Relaxed structures: P4/mmm FePd(001) on Pnma CaSnO3(100)

6 cells of FePd(001) on 1 of CaSnO3(100), with [100] along [001]; the film is strained by +2.0% and −2.6% in the plane and +0.3% along its normal. The learned potential PET-MAD placed the film on the substrate, for up to three pairs of terminations. DFT then relaxed up to 6 Å on each side of the interface, with the rest of the substrate held and the rest of the film rigid, and the same atoms of each slab alone.

The interface (14 Ca, 24 Fe, 42 O, 24 Pd and 14 Sn atoms), relaxed in r2SCAN+rVV10:
118
Lattice="5.5101 0 0 0 7.8854 0 0 0 48" pbc="T T F"
O 3.823 0.141 7.185
O 3.823 3.803 7.184
O 0.665 1.971 7.844
Ca 2.985 5.915 7.821
Sn 5.473 0.09 8.229
Ca 2.873 1.973 8.205
Sn 5.473 3.852 8.229
O 5.249 5.913 8.271
O 1.73 4.329 9.173
O 1.729 7.498 9.174
O 4.532 0.382 9.986
O 4.531 3.558 9.983
O 2.195 1.971 10.696
Ca 0.1 5.914 10.672
Sn 2.762 0.019 10.944
Sn 2.761 3.922 10.945
O 3.309 5.913 11.11
Ca 5.467 1.971 11.339
O 1.115 4.371 12.115
O 1.115 7.458 12.116
O 3.842 0.425 12.669
O 3.842 3.517 12.669
Ca 2.678 5.914 13.504
O 0.57 1.971 13.592
Sn 0 0 13.81
Sn 0 3.943 13.81
O 4.94 5.914 14.027
Ca 2.832 1.971 14.116
O 1.668 4.368 14.951
O 1.668 7.46 14.951
O 4.423 0.425 15.51
O 4.423 3.517 15.51
Ca 0.077 5.914 16.345
O 2.185 1.971 16.434
Sn 2.755 0 16.651
Sn 2.755 3.943 16.651
O 3.325 5.914 16.869
Ca 5.433 1.971 16.957
O 1.087 4.368 17.792
O 1.087 7.46 17.792
O 3.842 0.425 18.352
O 3.842 3.517 18.352
Ca 2.678 5.914 19.187
O 0.57 1.971 19.275
Sn 0 0 19.493
Sn 0 3.943 19.493
O 4.94 5.914 19.71
Ca 2.832 1.971 19.799
O 1.668 4.368 20.634
O 1.668 7.46 20.634
O 4.414 0.461 21.145
O 4.413 3.482 21.145
Ca 0.137 5.914 22.096
O 2.226 1.971 22.252
Sn 2.789 3.983 22.304
Sn 2.789 7.845 22.304
O 3.386 5.913 22.442
Ca 5.413 1.972 22.596
O 1.228 4.429 23.612
O 1.227 7.399 23.613
O 3.961 0.248 23.942
O 3.96 3.695 23.94
O 0.394 1.971 24.79
Ca 2.721 1.972 24.817
Ca 2.847 5.916 24.823
Sn 0.112 0.048 25.366
Sn 0.111 3.895 25.365
O 2.076 0.487 26.396
O 2.076 3.456 26.396
O 3.4 5.915 27.059
Fe 1.906 1.972 27.766
Fe 4.731 4.587 27.828
Fe 4.729 7.243 27.828
Fe 1.914 4.637 27.898
Fe 1.912 7.192 27.898
Fe 4.779 1.972 28.002
Pd 0.593 0.65 29.721
Pd 3.331 0.652 29.711
Pd 0.594 3.294 29.72
Pd 3.332 3.292 29.71
Pd 0.557 5.915 29.775
Pd 3.315 5.915 29.91
Fe 1.955 1.972 31.605
Fe 4.714 1.972 31.604
Fe 1.938 4.568 31.639
Fe 4.726 4.562 31.636
Fe 1.938 7.262 31.639
Fe 4.726 7.268 31.636
Pd 0.577 0.658 33.497
Pd 3.332 0.658 33.497
Pd 0.577 3.286 33.497
Pd 3.332 3.286 33.497
Pd 0.577 5.915 33.497
Pd 3.332 5.915 33.497
Fe 1.954 1.972 35.364
Fe 4.71 1.972 35.364
Fe 1.954 4.601 35.364
Fe 4.71 4.601 35.364
Fe 1.954 7.229 35.364
Fe 4.71 7.229 35.364
Pd 0.577 0.658 37.231
Pd 3.332 0.658 37.231
Pd 0.577 3.286 37.231
Pd 3.332 3.286 37.231
Pd 0.577 5.915 37.231
Pd 3.332 5.915 37.231
Fe 1.954 1.972 39.098
Fe 4.71 1.972 39.098
Fe 1.954 4.601 39.098
Fe 4.71 4.601 39.098
Fe 1.954 7.229 39.098
Fe 4.71 7.229 39.098
Pd 0.577 0.658 40.965
Pd 3.332 0.658 40.965
Pd 0.577 3.286 40.965
Pd 3.332 3.286 40.965
Pd 0.577 5.915 40.965
Pd 3.332 5.915 40.965

The strained slab of P4/mmm FePd(001) alone (24 Fe and 24 Pd atoms), relaxed in r2SCAN+rVV10:
48
Lattice="5.5101 0 0 0 7.8854 0 0 0 26.88" pbc="T T F"
Fe 1.955 1.97 6.924
Fe 4.71 1.97 6.924
Fe 1.955 4.598 6.924
Fe 4.71 4.598 6.924
Fe 1.955 7.227 6.924
Fe 4.71 7.227 6.924
Pd 0.577 0.656 8.762
Pd 3.332 0.656 8.762
Pd 0.577 3.284 8.762
Pd 3.332 3.284 8.762
Pd 0.577 5.913 8.762
Pd 3.332 5.913 8.762
Fe 1.955 1.97 10.643
Fe 4.71 1.97 10.643
Fe 1.955 4.598 10.643
Fe 4.71 4.598 10.643
Fe 1.955 7.227 10.643
Fe 4.71 7.227 10.643
Pd 0.577 0.656 12.507
Pd 3.332 0.656 12.507
Pd 0.577 3.284 12.507
Pd 3.332 3.284 12.507
Pd 0.577 5.913 12.507
Pd 3.332 5.913 12.507
Fe 1.955 1.97 14.373
Fe 4.71 1.97 14.373
Fe 1.955 4.598 14.373
Fe 4.71 4.598 14.373
Fe 1.955 7.227 14.373
Fe 4.71 7.227 14.373
Pd 0.577 0.656 16.24
Pd 3.332 0.656 16.24
Pd 0.577 3.284 16.24
Pd 3.332 3.284 16.24
Pd 0.577 5.913 16.24
Pd 3.332 5.913 16.24
Fe 1.955 1.97 18.107
Fe 4.71 1.97 18.107
Fe 1.955 4.598 18.107
Fe 4.71 4.598 18.107
Fe 1.955 7.227 18.107
Fe 4.71 7.227 18.107
Pd 0.577 0.656 19.974
Pd 3.332 0.656 19.974
Pd 0.577 3.284 19.974
Pd 3.332 3.284 19.974
Pd 0.577 5.913 19.974
Pd 3.332 5.913 19.974
